Relaxed point defects in Y2La4O6P3Cu3 (Cmcm)

Each is one defect in a periodic cell, named by the atoms that it adds and removes. Nearby atoms may have rearranged, and its site needn't be the most stable one. Unless it was free, the lattice is the bulk crystal's, which may come from another functional.

Y in place of one P atom (Cu18La24O36P17Y13, charge +4), loosely relaxed in r2SCAN:
108
Lattice="-11.927 0 0 -5.9635 10.3383 0 0 0 -14.9393" pbc="T T T"
O -9.814 7.973 -14.228
O -10.061 1.227 -14.087
O -1.959 1.248 -14.061
O -11.98 4.549 -14.072
O -4.041 4.64 -14.054
O -7.86 4.697 -14.123
O -6.012 7.93 -14.149
O -13.775 8.438 -13.798
Y -11.626 9.043 -13.841
Y -5.971 5.762 -13.56
Y -11.973 2.354 -13.544
La -8.044 2.467 -13.493
La -9.934 5.714 -13.476
La -16.135 9.188 -13.548
La -7.917 9.201 -13.473
O -6.407 0.726 -13.378
La -4.006 2.325 -13.407
La -13.926 5.796 -13.406
Y -13.567 9.949 -11.905
P -11.93 0.031 -11.225
Cu -9.934 1.138 -11.231
Cu -1.984 1.182 -11.194
P -9.97 3.429 -11.215
P -13.907 3.459 -11.221
P -6.007 3.556 -11.209
Cu -11.938 4.61 -11.217
Cu -7.989 4.649 -11.174
Cu -3.994 4.638 -11.176
P -7.965 6.902 -11.226
P -4.098 6.914 -11.244
P -11.906 6.971 -11.247
Cu -9.955 8.07 -11.194
Cu -6.035 8.056 -11.178
P -9.953 10.309 -11.209
Cu -5.747 1.349 -11.082
Cu -13.986 7.621 -10.832
La -9.94 5.738 -8.97
La -7.939 9.194 -8.965
Y -11.911 2.307 -8.882
La -7.942 2.325 -8.945
La -3.972 2.306 -8.919
La -13.887 5.621 -8.861
Y -5.981 5.762 -8.869
La -15.98 9.177 -8.936
Y -11.854 9.185 -8.788
O -10.014 1.189 -8.365
O -1.898 1.22 -8.353
O -7.873 4.646 -8.355
O -13.825 8.087 -8.424
O -5.967 1.046 -8.316
O -11.909 4.488 -8.32
O -4.066 4.647 -8.33
O -5.979 7.95 -8.336
O -9.996 8.079 -8.333
O -7.863 2.245 -6.558
O -11.914 2.388 -6.588
O -10.02 5.688 -6.569
O -5.966 5.841 -6.581
O -15.99 9.116 -6.57
O -7.855 9.144 -6.566
O -11.931 9.261 -6.552
O -4.059 2.257 -6.548
O -13.816 5.669 -6.535
Y -5.957 1.131 -6.009
Y -11.893 4.564 -5.973
Y -5.967 8.024 -5.996
La -9.963 1.15 -5.926
La -1.949 1.153 -5.92
La -7.937 4.6 -5.93
La -4.002 4.61 -5.891
La -13.908 8.03 -5.93
La -9.931 8.033 -5.911
P -7.94 0.007 -3.759
P -3.983 0.019 -3.784
Cu -7.946 2.292 -3.814
Cu -3.974 2.298 -3.792
P -5.959 3.429 -3.752
P -9.963 3.451 -3.761
Cu -9.95 5.72 -3.765
P -7.909 6.898 -3.762
Cu -15.919 9.185 -3.751
Cu -11.918 9.196 -3.787
Cu -7.909 9.192 -3.776
P -11.919 0 -3.739
Cu -11.935 2.329 -3.722
P -13.903 3.47 -3.695
Cu -13.898 5.741 -3.734
Cu -5.941 5.76 -3.744
P -15.91 6.91 -3.719
P -11.93 6.869 -3.733
Y -5.981 1.17 -1.785
La -9.85 8.003 -1.698
La -9.965 1.185 -1.572
La -2.008 1.163 -1.552
La -7.926 4.594 -1.609
Y -5.972 8.019 -1.556
La -13.906 8.104 -1.601
Y -11.957 4.614 -1.464
La -3.994 4.597 -1.538
O -7.824 9.189 -0.952
O -11.828 9.356 -0.989
O -7.79 2.223 -0.894
O -11.954 2.419 -0.891
O -10.034 5.638 -0.945
O -5.938 5.826 -0.916
O -16.009 9.128 -0.931
O -4.254 2.16 -0.788
O -13.849 5.841 -0.834

Y in place of one P atom (Cu18La24O36P17Y13, charge -2), loosely relaxed in r2SCAN:
108
Lattice="-11.927 0 0 -5.9635 10.3383 0 0 0 -14.9393" pbc="T T T"
O -10.099 1.226 -14.184
O -5.863 1.097 -14.146
O -1.886 1.187 -14.103
O -11.903 4.502 -14.123
O -4.035 4.63 -14.079
O -7.839 4.694 -14.083
O -5.986 7.915 -14.1
O -13.809 7.974 -14.138
O -10.019 8.092 -14.073
Y -11.953 2.33 -13.641
Y -5.927 5.741 -13.502
Y -12.012 9.254 -13.463
La -7.918 2.255 -13.419
La -3.972 2.281 -13.422
La -13.881 5.722 -13.429
La -9.935 5.754 -13.428
La -15.884 9.164 -13.446
La -7.948 9.168 -13.428
Y -8.459 0.249 -11.21
Cu -1.934 1.132 -11.207
Cu -5.932 1.156 -11.208
Cu -10.65 1.593 -11.202
P -13.841 3.409 -11.206
P -5.905 3.49 -11.206
P -9.84 3.56 -11.206
Cu -11.878 4.555 -11.207
Cu -7.839 4.647 -11.208
Cu -3.929 4.571 -11.207
P -3.982 6.827 -11.207
P -11.916 6.885 -11.208
P -7.937 6.898 -11.207
Cu -5.94 7.942 -11.205
Cu -13.897 7.97 -11.205
Cu -9.961 8.056 -11.207
P -5.979 10.226 -11.207
P -9.931 10.337 -11.205
La -7.919 2.256 -8.995
La -3.974 2.283 -8.991
La -13.88 5.722 -8.984
La -9.935 5.755 -8.985
La -15.885 9.167 -8.967
La -7.947 9.17 -8.985
Y -12.012 9.254 -8.951
Y -5.927 5.741 -8.911
Y -11.954 2.332 -8.769
O -5.864 1.097 -8.268
O -1.886 1.187 -8.308
O -11.904 4.502 -8.29
O -4.034 4.632 -8.334
O -7.839 4.695 -8.33
O -5.986 7.916 -8.313
O -13.811 7.976 -8.276
O -10.018 8.092 -8.34
O -10.098 1.229 -8.227
O -7.844 2.255 -6.569
O -10.02 5.695 -6.557
O -5.931 5.819 -6.57
O -15.996 9.108 -6.564
O -7.866 9.128 -6.56
O -11.939 9.288 -6.572
O -4.027 2.253 -6.539
O -11.96 2.41 -6.503
O -13.813 5.658 -6.542
Y -5.944 1.133 -6.022
Y -11.916 4.59 -5.977
Y -5.964 8.005 -6.024
La -9.961 8.05 -5.954
La -9.93 1.142 -5.913
La -1.98 1.141 -5.9
La -7.923 4.6 -5.947
La -3.963 4.588 -5.925
La -13.892 8.031 -5.929
P -7.93 0.003 -3.737
P -3.995 -0.001 -3.738
Cu -11.913 2.306 -3.737
Cu -7.921 2.284 -3.736
Cu -3.987 2.279 -3.737
P -13.892 3.449 -3.737
P -5.957 3.423 -3.737
P -9.945 3.458 -3.737
Cu -13.889 5.728 -3.737
Cu -9.935 5.734 -3.736
Cu -5.953 5.754 -3.737
P -11.915 6.867 -3.737
P -7.925 6.894 -3.736
P -3.989 6.892 -3.737
Cu -15.911 9.163 -3.737
Cu -11.923 9.202 -3.737
Cu -7.934 9.164 -3.738
P -5.96 10.301 -3.736
La -9.93 1.141 -1.559
La -1.981 1.14 -1.574
Y -5.944 1.133 -1.453
Y -11.915 4.588 -1.496
La -7.924 4.6 -1.527
La -3.963 4.588 -1.549
La -13.891 8.028 -1.545
Y -5.963 8.004 -1.45
La -9.96 8.052 -1.52
O -11.96 2.409 -0.969
O -7.843 2.255 -0.905
O -4.026 2.253 -0.935
O -13.813 5.656 -0.931
O -10.021 5.697 -0.917
O -5.932 5.817 -0.904
O -15.995 9.106 -0.91
O -7.864 9.129 -0.912
O -11.939 9.288 -0.903

Y in place of one P atom (Cu18La24O36P17Y13, charge -4), loosely relaxed in r2SCAN:
108
Lattice="-11.927 0 0 -5.9635 10.3383 0 0 0 -14.9393" pbc="T T T"
O -13.767 7.921 -14.271
O -10.144 1.257 -14.188
O -6.017 7.919 -14.15
O -5.845 1.099 -14.145
O -1.897 1.207 -14.097
O -11.905 4.511 -14.136
O -4.055 4.645 -14.088
O -7.844 4.718 -14.087
O -9.987 8.089 -14.094
Y -11.958 2.345 -13.569
La -13.883 5.733 -13.46
Y -5.95 5.762 -13.529
La -15.88 9.194 -13.509
Y -12.033 9.241 -13.536
La -7.967 2.191 -13.357
La -3.997 2.297 -13.415
La -9.924 5.749 -13.432
La -7.932 9.193 -13.426
P -11.904 0.018 -11.214
P -3.957 0.016 -11.213
Cu -5.996 1.076 -11.217
Cu -1.957 1.171 -11.215
Cu -10.292 1.482 -11.197
P -13.849 3.451 -11.21
P -5.926 3.473 -11.213
P -9.916 3.594 -11.214
Cu -11.908 4.624 -11.216
Cu -7.871 4.645 -11.216
Cu -3.956 4.607 -11.216
P -11.817 6.901 -11.229
P -7.869 6.916 -11.215
P -3.974 6.89 -11.215
Cu -13.833 7.653 -11.182
Cu -9.892 8.08 -11.215
Cu -5.893 8.059 -11.214
Y -14.371 10.06 -11.22
La -7.968 2.2 -9.065
La -3.999 2.297 -9.009
La -13.888 5.731 -8.951
La -9.924 5.751 -8.996
La -7.93 9.197 -9.002
Y -5.951 5.765 -8.898
La -15.876 9.201 -8.931
Y -12.032 9.239 -8.889
Y -11.961 2.348 -8.848
O -5.848 1.1 -8.285
O -1.901 1.209 -8.327
O -11.907 4.516 -8.29
O -4.057 4.645 -8.335
O -7.847 4.721 -8.339
O -6.027 7.917 -8.284
O -9.989 8.087 -8.338
O -10.141 1.275 -8.232
O -13.743 7.912 -8.143
O -7.859 2.279 -6.581
O -10.027 5.691 -6.553
O -5.942 5.82 -6.563
O -7.869 9.164 -6.558
O -4.042 2.265 -6.547
O -11.979 2.42 -6.529
O -13.832 5.622 -6.506
O -16.038 9.114 -6.536
O -11.892 9.295 -6.541
Y -5.967 1.144 -6.049
Y -11.922 4.582 -5.989
La -7.933 4.596 -5.971
Y -5.983 8.014 -6.018
La -9.946 8.053 -5.962
La -9.931 1.153 -5.941
La -1.985 1.165 -5.923
La -3.973 4.589 -5.925
La -13.897 8.056 -5.896
P -7.933 0.022 -3.743
P -3.991 0.01 -3.74
Cu -11.917 2.315 -3.746
Cu -7.931 2.294 -3.743
Cu -3.997 2.283 -3.74
P -13.9 3.449 -3.741
P -5.967 3.426 -3.742
P -9.95 3.461 -3.744
Cu -13.894 5.731 -3.748
Cu -9.937 5.737 -3.741
Cu -5.963 5.753 -3.744
P -11.913 6.873 -3.744
P -7.93 6.902 -3.739
P -4.003 6.898 -3.744
Cu -15.925 9.181 -3.742
Cu -11.917 9.217 -3.746
Cu -7.937 9.179 -3.745
P -5.968 10.321 -3.743
La -1.982 1.165 -1.561
La -3.97 4.589 -1.556
La -13.897 8.049 -1.59
La -9.931 1.152 -1.547
Y -11.924 4.579 -1.494
La -7.933 4.594 -1.516
Y -5.988 8.01 -1.476
La -9.944 8.052 -1.526
Y -5.967 1.141 -1.439
O -11.972 2.417 -0.953
O -13.827 5.631 -0.974
O -16.036 9.116 -0.96
O -7.86 2.275 -0.902
O -4.04 2.265 -0.938
O -10.029 5.69 -0.935
O -5.937 5.817 -0.923
O -7.866 9.167 -0.927
O -11.9 9.291 -0.941

Y in place of one P atom (Cu18La24O36P17Y13, charge +3, atomic moments summing to 0.7 μB), loosely relaxed in r2SCAN:
108
Lattice="-11.927 0 0 -5.9635 10.3383 0 0 0 -14.9393" pbc="T T T"
O -11.927 4.782 -14.24
O -4.061 4.592 -14.054
O -5.963 7.918 -14.088
O -13.784 8.076 -14.115
O -10.049 8.083 -14.113
O -5.97 1.069 -14.044
O -7.869 4.58 -14.049
O -1.599 1.096 -13.873
O -10.401 1.054 -13.827
Y -11.953 2.7 -13.811
Y -5.971 5.7 -13.532
La -13.932 5.772 -13.451
La -9.922 5.772 -13.456
La -15.802 8.994 -13.509
La -8.041 9.024 -13.505
Y -11.924 9.202 -13.544
La -7.983 2.246 -13.375
La -3.971 2.257 -13.395
Y -11.892 0.506 -12.043
P -13.845 3.418 -11.268
P -10.004 3.416 -11.284
Cu -5.957 8.082 -11.287
Cu -5.976 1.105 -11.198
P -5.956 3.425 -11.208
Cu -11.93 4.584 -11.186
Cu -7.941 4.581 -11.218
Cu -3.994 4.591 -11.216
P -11.919 6.886 -11.216
P -7.913 6.87 -11.216
P -3.995 6.865 -11.218
Cu -13.892 7.993 -11.163
Cu -9.958 7.999 -11.17
P -13.875 10.247 -11.211
P -9.978 10.254 -11.217
Cu -2.249 1.249 -10.92
Cu -9.689 1.244 -10.831
La -13.901 5.731 -8.974
La -9.943 5.732 -8.971
La -15.905 9.149 -8.966
La -7.937 9.151 -8.966
La -7.852 2.337 -8.894
La -4.052 2.325 -8.904
Y -5.961 5.769 -8.895
Y -11.923 9.176 -8.873
Y -11.924 2.339 -8.829
O -9.982 1.227 -8.397
O -1.923 1.217 -8.391
O -5.959 7.951 -8.353
O -13.834 8.078 -8.357
O -10.011 8.081 -8.357
O -5.957 1.031 -8.306
O -11.924 4.508 -8.333
O -4.067 4.648 -8.347
O -7.853 4.654 -8.347
O -11.921 2.38 -6.577
O -13.824 5.683 -6.571
O -10.024 5.687 -6.572
O -5.962 5.841 -6.596
O -15.993 9.144 -6.575
O -7.854 9.137 -6.578
O -11.926 9.26 -6.574
O -7.835 2.244 -6.541
O -4.08 2.248 -6.545
Y -5.953 1.102 -5.962
Y -11.921 4.575 -5.998
Y -5.956 8.014 -6.006
La -1.977 1.149 -5.928
La -9.942 1.154 -5.925
La -7.929 4.61 -5.907
La -3.988 4.615 -5.908
La -13.908 8.034 -5.925
La -9.94 8.041 -5.925
P -13.902 3.448 -3.757
P -9.952 3.448 -3.755
Cu -13.912 5.731 -3.766
Cu -9.933 5.729 -3.767
P -11.925 6.866 -3.755
Cu -15.921 9.172 -3.759
Cu -11.921 9.215 -3.755
Cu -7.925 9.172 -3.756
P -7.939 0.009 -3.738
P -3.985 0.01 -3.742
Cu -11.923 2.315 -3.73
Cu -7.936 2.278 -3.742
Cu -3.984 2.277 -3.74
P -5.963 3.398 -3.683
Cu -5.958 5.733 -3.713
P -7.916 6.894 -3.747
P -4.009 6.897 -3.748
P -5.962 10.315 -3.727
La -9.985 1.112 -1.576
La -1.95 1.114 -1.568
Y -11.922 4.72 -1.624
La -13.883 8.038 -1.621
La -9.96 8.044 -1.621
La -7.945 4.558 -1.543
La -3.983 4.569 -1.548
Y -5.96 7.989 -1.484
Y -5.967 1.13 -1.427
O -11.929 2.532 -1.011
O -13.891 5.713 -0.956
O -9.961 5.717 -0.954
O -5.97 5.808 -0.882
O -15.969 9.104 -0.917
O -7.88 9.108 -0.914
O -11.923 9.309 -0.897
O -7.973 2.14 -0.816
O -3.978 2.151 -0.831

Y in place of one P atom (Cu18La24O36P17Y13, charge +1, atomic moments summing to 0.7 μB), relaxed in r2SCAN:
108
Lattice="-11.927 0 0 -5.9635 10.3383 0 0 0 -14.9393" pbc="T T T"
O -11.924 4.766 -14.22
O -5.976 1.056 -14.053
O -7.877 4.574 -14.056
O -4.05 4.586 -14.067
O -5.953 7.8 -14.134
O -13.826 8.099 -14.082
O -10.012 8.104 -14.081
O -10.282 1.183 -13.953
O -1.726 1.225 -14.006
Y -11.953 2.671 -13.809
Y -5.969 5.674 -13.534
Y -11.924 9.2 -13.52
La -8 2.238 -13.382
La -3.973 2.253 -13.419
La -13.943 5.785 -13.438
La -9.908 5.785 -13.439
La -15.905 9.07 -13.438
La -7.934 9.087 -13.431
Y -11.934 0.442 -11.953
P -13.848 3.396 -11.265
P -9.971 3.4 -11.251
Cu -5.96 8.051 -11.26
Cu -5.98 1.114 -11.2
P -5.952 3.424 -11.204
Cu -11.917 4.552 -11.199
Cu -7.936 4.573 -11.214
Cu -3.984 4.576 -11.216
P -7.92 6.845 -11.201
P -3.992 6.84 -11.203
P -11.923 6.865 -11.221
Cu -13.891 7.995 -11.173
Cu -9.961 7.99 -11.182
P -10.029 10.24 -11.198
P -13.846 10.25 -11.193
Cu -2.308 1.224 -10.998
Cu -9.707 1.196 -10.891
La -13.902 5.725 -8.989
La -9.937 5.724 -8.989
La -15.901 9.162 -8.994
La -7.942 9.155 -8.994
La -7.873 2.32 -8.914
La -4.033 2.313 -8.918
Y -5.958 5.774 -8.911
Y -11.923 9.188 -8.892
Y -11.909 2.323 -8.849
O -1.915 1.216 -8.353
O -5.96 7.955 -8.356
O -13.814 8.068 -8.356
O -10.024 8.075 -8.356
O -5.951 1.036 -8.297
O -9.964 1.235 -8.325
O -11.922 4.509 -8.335
O -4.064 4.642 -8.346
O -7.847 4.651 -8.344
O -11.917 2.384 -6.572
O -13.825 5.687 -6.574
O -10.023 5.685 -6.576
O -5.955 5.844 -6.6
O -15.993 9.135 -6.574
O -7.857 9.135 -6.582
O -11.922 9.263 -6.571
O -4.076 2.247 -6.544
O -7.826 2.255 -6.536
Y -5.952 1.11 -5.971
Y -11.921 4.574 -6.011
Y -5.958 8.019 -6.022
La -9.935 1.152 -5.919
La -1.967 1.15 -5.928
La -7.925 4.612 -5.915
La -3.986 4.609 -5.915
La -13.906 8.042 -5.937
La -9.938 8.04 -5.935
P -13.902 3.456 -3.765
P -9.951 3.457 -3.759
Cu -13.908 5.741 -3.762
Cu -9.935 5.739 -3.761
Cu -7.92 9.174 -3.75
P -7.938 0.004 -3.731
P -3.984 0.004 -3.74
Cu -11.922 2.322 -3.723
Cu -7.937 2.276 -3.742
Cu -3.983 2.274 -3.743
P -5.963 3.401 -3.704
Cu -5.958 5.737 -3.716
P -11.924 6.877 -3.74
P -7.918 6.898 -3.747
P -4.006 6.899 -3.747
Cu -15.922 9.174 -3.748
Cu -11.92 9.212 -3.742
P -5.961 10.322 -3.728
La -1.959 1.127 -1.55
La -3.976 4.562 -1.556
Y -11.923 4.729 -1.601
La -13.91 8.057 -1.575
La -9.93 8.061 -1.57
La -9.984 1.121 -1.543
La -7.951 4.554 -1.546
Y -5.961 7.966 -1.46
Y -5.976 1.117 -1.43
O -11.931 2.547 -1.025
O -4.028 2.171 -0.869
O -13.885 5.729 -0.948
O -9.967 5.731 -0.944
O -5.969 5.745 -0.918
O -15.999 9.119 -0.902
O -7.845 9.125 -0.899
O -11.923 9.285 -0.884
O -7.939 2.161 -0.846

Y in place of one P atom (Cu18La24O36P17Y13, charge -1, atomic moments summing to 0.6 μB), loosely relaxed in r2SCAN:
108
Lattice="-11.927 0 0 -5.9635 10.3383 0 0 0 -14.9393" pbc="T T T"
O -5.788 1.103 -14.178
O -13.781 7.903 -14.163
O -1.848 1.183 -14.077
O -11.877 4.464 -14.09
O -4.031 4.633 -14.076
O -7.822 4.699 -14.116
O -5.993 7.889 -14.133
O -10.021 8.094 -14.073
O -9.977 1.171 -13.967
Y -11.888 2.288 -13.546
La -7.793 2.365 -13.506
Y -5.918 5.734 -13.514
La -15.913 9.021 -13.498
Y -12.014 9.254 -13.508
La -3.931 2.283 -13.423
La -13.854 5.686 -13.424
La -9.938 5.762 -13.433
La -7.947 9.16 -13.433
Y -8.602 0.362 -11.646
P -9.813 3.531 -11.27
P -5.982 10.209 -11.263
P -4.007 0.007 -11.189
Cu -1.95 1.118 -11.183
Cu -6.009 1.151 -11.219
P -13.839 3.399 -11.154
P -5.906 3.488 -11.201
Cu -11.868 4.546 -11.184
Cu -3.927 4.569 -11.186
Cu -7.833 4.662 -11.194
P -3.993 6.824 -11.195
P -11.944 6.901 -11.193
P -7.96 6.905 -11.217
Cu -5.961 7.924 -11.194
Cu -13.937 8.073 -11.219
Cu -9.984 8.064 -11.224
Cu -10.727 1.619 -10.904
La -7.949 2.283 -8.96
La -3.993 2.282 -8.996
La -13.903 5.744 -9.002
La -9.942 5.768 -8.987
La -15.911 9.192 -8.957
Y -11.994 9.246 -8.984
La -7.967 9.163 -8.985
Y -5.938 5.753 -8.913
Y -12.034 2.379 -8.67
O -10.042 8.099 -8.352
O -5.943 1.088 -8.317
O -1.915 1.169 -8.277
O -11.908 4.539 -8.27
O -4.051 4.634 -8.334
O -7.854 4.683 -8.335
O -5.985 7.937 -8.324
O -13.845 8.061 -8.344
O -10.129 1.262 -8.214
O -4.061 2.238 -6.559
O -7.857 2.254 -6.56
O -13.825 5.696 -6.559
O -10.014 5.709 -6.559
O -5.941 5.825 -6.575
O -15.994 9.123 -6.566
O -7.874 9.118 -6.559
O -11.946 9.293 -6.587
O -11.995 2.433 -6.457
Y -5.961 1.13 -6.019
Y -11.923 4.628 -5.954
Y -5.964 8.01 -6.021
La -2.011 1.124 -5.867
La -9.944 1.153 -5.879
La -7.929 4.607 -5.933
La -3.971 4.589 -5.928
La -13.899 8.047 -5.935
La -9.967 8.055 -5.947
P -5.946 3.418 -3.751
Cu -5.943 5.752 -3.751
P -11.913 6.867 -3.758
P -3.977 6.887 -3.753
P -7.927 0.002 -3.739
Cu -11.902 2.297 -3.718
Cu -7.916 2.282 -3.722
Cu -3.975 2.277 -3.721
P -13.879 3.441 -3.725
P -9.941 3.452 -3.718
Cu -13.881 5.719 -3.745
Cu -9.938 5.733 -3.739
P -7.923 6.895 -3.74
Cu -15.901 9.159 -3.722
Cu -11.921 9.201 -3.742
Cu -7.93 9.165 -3.731
P -9.954 10.335 -3.73
P -5.949 10.297 -3.725
La -1.936 1.133 -1.553
La -7.914 4.618 -1.575
La -3.947 4.584 -1.555
La -13.871 7.995 -1.559
La -9.882 1.112 -1.494
Y -5.898 1.128 -1.481
Y -11.886 4.543 -1.465
La -9.958 8.048 -1.53
Y -5.972 7.993 -1.493
O -11.855 2.347 -0.894
O -7.813 2.265 -0.938
O -3.973 2.253 -0.947
O -13.781 5.611 -0.931
O -10.022 5.696 -0.915
O -5.92 5.812 -0.929
O -15.995 9.089 -0.939
O -7.866 9.126 -0.915
O -11.935 9.285 -0.919

Y in place of one P atom (Cu18La24O36P17Y13, charge -3, atomic moments summing to 0.6 μB), loosely relaxed in r2SCAN:
108
Lattice="-11.927 0 0 -5.9635 10.3383 0 0 0 -14.9393" pbc="T T T"
O -10.12 1.234 -14.196
O -13.787 7.961 -14.239
O -5.869 1.09 -14.143
O -1.895 1.203 -14.099
O -11.906 4.508 -14.133
O -4.047 4.64 -14.087
O -7.841 4.708 -14.087
O -6 7.925 -14.131
O -10.005 8.097 -14.09
Y -11.953 2.336 -13.589
La -13.879 5.733 -13.459
Y -5.942 5.756 -13.518
La -15.895 9.178 -13.517
Y -12.008 9.234 -13.511
La -7.957 2.236 -13.37
La -3.995 2.29 -13.418
La -9.926 5.752 -13.43
La -7.94 9.188 -13.426
P -3.964 0.014 -11.218
Cu -5.99 1.101 -11.216
Cu -1.949 1.161 -11.217
Cu -10.368 1.537 -11.212
P -13.847 3.443 -11.216
P -5.922 3.481 -11.214
P -9.889 3.61 -11.223
Cu -11.899 4.604 -11.217
Cu -3.95 4.598 -11.22
Cu -7.856 4.659 -11.212
P -11.848 6.893 -11.212
P -7.885 6.921 -11.216
P -3.974 6.874 -11.232
Cu -13.847 7.746 -11.211
Cu -5.901 8.038 -11.205
Cu -9.915 8.075 -11.211
Y -14.409 10.186 -11.153
P -17.858 10.335 -11.215
La -7.967 2.207 -9.053
La -3.993 2.297 -9.005
La -13.882 5.73 -8.968
La -9.927 5.754 -8.995
La -7.938 9.189 -8.998
Y -5.945 5.76 -8.902
La -15.872 9.179 -8.917
Y -12.029 9.246 -8.903
Y -11.961 2.338 -8.833
O -5.848 1.099 -8.28
O -1.898 1.202 -8.325
O -11.907 4.51 -8.297
O -4.048 4.647 -8.34
O -7.843 4.718 -8.341
O -6.006 7.924 -8.293
O -9.998 8.095 -8.339
O -10.139 1.246 -8.224
O -13.777 7.934 -8.183
O -7.861 2.263 -6.58
O -10.023 5.691 -6.557
O -5.939 5.821 -6.567
O -7.869 9.152 -6.561
O -4.036 2.265 -6.546
O -11.974 2.417 -6.526
O -13.824 5.636 -6.522
O -16.022 9.107 -6.535
O -11.912 9.292 -6.55
Y -5.96 1.143 -6.045
Y -11.92 4.584 -5.991
La -7.929 4.593 -5.97
La -9.951 8.05 -5.962
Y -5.981 8.01 -6.016
La -9.936 1.151 -5.93
La -1.983 1.158 -5.92
La -3.969 4.589 -5.929
La -13.892 8.042 -5.903
P -7.934 0.013 -3.74
P -3.993 0.006 -3.74
Cu -11.918 2.312 -3.747
Cu -7.928 2.289 -3.745
Cu -3.994 2.281 -3.743
P -13.899 3.447 -3.738
P -5.965 3.423 -3.741
P -9.95 3.459 -3.742
Cu -13.892 5.726 -3.748
Cu -9.936 5.734 -3.744
Cu -5.961 5.751 -3.745
P -11.913 6.869 -3.744
P -7.929 6.897 -3.739
P -3.999 6.893 -3.741
Cu -15.922 9.174 -3.743
Cu -11.919 9.212 -3.747
Cu -7.937 9.173 -3.745
P -5.968 10.314 -3.741
La -9.941 1.156 -1.565
La -1.98 1.156 -1.565
La -3.969 4.587 -1.554
La -13.89 8.033 -1.593
Y -11.919 4.582 -1.497
La -7.927 4.593 -1.523
Y -5.981 8.009 -1.475
La -9.954 8.05 -1.531
Y -5.959 1.142 -1.448
O -11.965 2.414 -0.956
O -13.82 5.644 -0.96
O -16.016 9.115 -0.956
O -7.862 2.257 -0.905
O -4.039 2.258 -0.934
O -10.023 5.692 -0.929
O -5.938 5.821 -0.915
O -7.869 9.149 -0.92
O -11.92 9.295 -0.93

Y in place of one Cu atom (Cu17La24O36P18Y13, charge +2), loosely relaxed in r2SCAN:
108
Lattice="-11.927 0 0 -5.9635 10.3383 0 0 0 -14.9393" pbc="T T T"
O -5.971 1.039 -14.095
O -10.022 1.185 -14.096
O -1.918 1.178 -14.099
O -7.839 4.662 -14.1
O -4.073 4.654 -14.092
O -5.967 7.956 -14.083
O -13.837 8.1 -14.077
O -10.02 8.089 -14.081
Y -11.939 2.2 -13.591
O -11.92 4.461 -13.517
La -13.995 5.79 -13.457
La -9.851 5.779 -13.472
Y -5.954 5.775 -13.528
Y -11.927 9.208 -13.508
La -7.909 2.283 -13.445
La -4.024 2.276 -13.434
La -15.916 9.191 -13.42
La -7.946 9.188 -13.422
P -11.936 0.047 -11.211
P -7.958 0.012 -11.203
Cu -5.983 1.114 -11.21
Cu -2.012 1.108 -11.207
Cu -9.978 1.165 -11.207
P -2.233 3.345 -11.204
P -9.632 3.376 -11.207
P -5.946 3.431 -11.211
Y -11.891 4.507 -11.209
Cu -4.092 4.649 -11.206
Cu -7.791 4.663 -11.205
P -7.922 6.894 -11.206
P -4.006 6.896 -11.206
P -11.956 7.107 -11.209
Cu -13.968 8.113 -11.208
Cu -9.914 8.075 -11.207
Cu -5.97 8.055 -11.209
P -9.981 10.323 -11.208
La -7.907 2.293 -8.972
La -4.029 2.275 -8.981
La -13.993 5.792 -8.963
La -15.928 9.194 -8.995
La -7.943 9.19 -8.996
O -11.919 4.461 -8.893
La -9.852 5.777 -8.948
Y -5.953 5.771 -8.886
Y -11.926 9.204 -8.907
Y -11.94 2.197 -8.826
O -5.976 1.036 -8.32
O -10.019 1.188 -8.317
O -1.92 1.178 -8.315
O -7.84 4.667 -8.314
O -4.071 4.654 -8.322
O -5.969 7.952 -8.332
O -13.842 8.105 -8.339
O -10.016 8.089 -8.335
O -7.863 2.24 -6.551
O -4.07 2.241 -6.558
O -11.938 2.492 -6.613
O -13.748 5.644 -6.607
O -10.096 5.647 -6.601
O -5.956 5.845 -6.57
O -15.987 9.139 -6.57
O -7.873 9.133 -6.572
O -11.927 9.27 -6.577
Y -5.962 1.121 -6
Y -5.962 8.031 -6.011
La -1.987 1.145 -5.915
La -9.946 1.151 -5.913
La -7.925 4.593 -5.914
La -3.987 4.595 -5.919
La -13.901 8.047 -5.929
La -9.954 8.051 -5.92
Y -11.924 4.589 -5.847
P -7.935 0.003 -3.739
P -3.994 0.004 -3.74
Cu -11.925 2.303 -3.739
Cu -7.925 2.282 -3.74
Cu -3.994 2.28 -3.741
P -5.96 3.43 -3.737
P -13.899 3.454 -3.739
P -9.957 3.455 -3.741
Cu -13.908 5.739 -3.741
Cu -9.939 5.738 -3.741
Cu -5.955 5.766 -3.739
P -11.926 6.869 -3.735
P -7.933 6.9 -3.739
P -3.989 6.903 -3.741
Cu -15.917 9.176 -3.738
Cu -11.924 9.205 -3.74
Cu -7.931 9.175 -3.738
P -5.964 10.319 -3.735
La -1.991 1.145 -1.56
La -9.942 1.155 -1.559
Y -11.922 4.586 -1.634
La -7.929 4.595 -1.562
La -3.986 4.598 -1.556
La -9.952 8.052 -1.553
Y -5.961 1.12 -1.476
La -13.907 8.049 -1.546
Y -5.959 8.028 -1.465
O -7.859 2.243 -0.925
O -4.072 2.244 -0.917
O -11.94 2.49 -0.866
O -13.745 5.645 -0.873
O -10.1 5.648 -0.877
O -5.957 5.843 -0.905
O -15.99 9.142 -0.905
O -7.869 9.133 -0.905
O -11.929 9.269 -0.899
